Relaxed crystal structures

LiCu3TiS4 (P-43m), relaxed in HSE06:
{"group": "P-43m", "cell": {"a": 5.519}, "sites": [["Li", "1a", 0, 0, 0], ["Cu", "3c", 0, 0.5, 0.5], ["Ti", "1b", 0.5, 0.5, 0.5], ["S", "4e", 0.263, 0.263, 0.263]]}

KCuHfS3 (Cmcm), relaxed in HSE06:
{"group": "Cmcm", "cell": {"a": 3.733, "b": 14.222, "c": 9.77}, "sites": [["K", "4c", 0, 0.7443, 0.25], ["Cu", "4c", 0, 0.4637, 0.25], ["Hf", "4a", 0, 0, 0], ["S", "4c", 0, 0.0618, 0.25], ["S", "8f", 0, 0.3804, 0.0493]]}

KCu2NbS4 (Ama2), relaxed in HSE06:
{"group": "Ama2", "cell": {"a": 7.581, "b": 18.615, "c": 5.558}, "sites": [["K", "4b", 0.75, 0.1793, 0.24], ["Cu", "4a", 0, 0, -0.0229], ["Cu", "4b", 0.25, 0.1044, 0.497], ["Nb", "4b", 0.25, 0.1101, -0.003], ["S", "4b", 0.25, 0.0069, 0.2286], ["S", "4b", 0.25, 0.2063, 0.2472], ["S", "8c", 0.0057, 0.1064, 0.7559]]}

Cu3NbS4 (P-43m), no spin, relaxed in HSE06:
{"group": "P-43m", "cell": {"a": 5.566}, "sites": [["Nb", "1a", 0, 0, 0], ["Cu", "3d", 0.5, 0, 0], ["S", "4e", 0.2381, 0.2381, 0.2381]]}

K2Cu2ThS4 (C2/m), relaxed in HSE06:
{"group": "C2/m", "cell": {"a": 14.585, "b": 4.038, "c": 7.626, "beta": 110.15}, "sites": [["K", "4i", 0.8612, 0, 0.4306], ["Cu", "4i", 0.319, 0, 0.0121], ["Th", "2a", 0, 0, 0], ["S", "4i", 0.2014, 0, 0.1729], ["S", "4i", 0.4791, 0, 0.2362]]}

KCuThSeS2 (Cmcm), relaxed in HSE06:
{"group": "Cmcm", "cell": {"a": 4.114, "b": 14.516, "c": 10.814}, "sites": [["K", "4c", 0, 0.7577, 0.25], ["Cu", "4c", 0, 0.4746, 0.25], ["Th", "4a", 0, 0, 0], ["Se", "4c", 0, 0.0767, 0.25], ["S", "8f", 0, 0.3833, 0.0727]]}

KCuPtS3 (Cmcm), relaxed in HSE06:
{"group": "Cmcm", "cell": {"a": 3.695, "b": 13.896, "c": 9.576}, "sites": [["K", "4c", 0, 0.7447, 0.25], ["Cu", "4c", 0, 0.4537, 0.25], ["Pt", "4a", 0, 0, 0], ["S", "4c", 0, 0.0573, 0.25], ["S", "8f", 0, 0.3905, 0.034]]}

KCuNpS3 (Cmcm), relaxed in HSE06:
{"group": "Cmcm", "cell": {"a": 3.991, "b": 14.08, "c": 10.283}, "sites": [["K", "4c", 0, 0.7434, 0.25], ["Cu", "4c", 0, 0.468, 0.25], ["Np", "4a", 0, 0, 0], ["S", "4c", 0, 0.0618, 0.25], ["S", "8f", 0, 0.3789, 0.0613]]}

Rb2Cu2ThS4 (C2/m), relaxed in HSE06:
{"group": "C2/m", "cell": {"a": 14.718, "b": 4.078, "c": 7.858, "beta": 109.53}, "sites": [["Rb", "4i", 0.8608, 0, 0.4317], ["Cu", "4i", 0.3203, 0, 0.014], ["Th", "2a", 0, 0, 0], ["S", "4i", 0.1989, 0, 0.1615], ["S", "4i", 0.4788, 0, 0.2279]]}

Cs2Cu2ThS4 (C2/m), relaxed in HSE06:
{"group": "C2/m", "cell": {"a": 14.85, "b": 4.121, "c": 8.169, "beta": 108.79}, "sites": [["Cs", "4i", 0.8586, 0, 0.4302], ["Cu", "4i", 0.322, 0, 0.0162], ["Th", "2a", 0, 0, 0], ["S", "4i", 0.1962, 0, 0.148], ["S", "4i", 0.4786, 0, 0.2181]]}

Cs2Cu2ThS4 (Pbam), relaxed in HSE06:
{"group": "Pbam", "cell": {"a": 9.431, "b": 13.951, "c": 4.177}, "sites": [["Cs", "4g", 0.3979, 0.1915, 0], ["Cu", "4h", 0.2485, -0.0201, 0.5], ["Th", "2a", 0, 0, 0], ["S", "4g", 0.2734, 0.9193, 0], ["S", "4h", 0.0955, 0.1176, 0.5]]}

Cs2Cu2ThS4 (Pnnm), relaxed in HSE06:
{"group": "Pnnm", "cell": {"a": 9.14, "b": 14.738, "c": 4.146}, "sites": [["Cs", "4g", 0.4669, 0.2054, 0.5], ["Cu", "4g", 0.2527, 0.9717, 0.5], ["Th", "2a", 0, 0, 0], ["S", "4g", 0.2707, 0.9071, 0], ["S", "4g", 0.1119, 0.1064, 0.5]]}
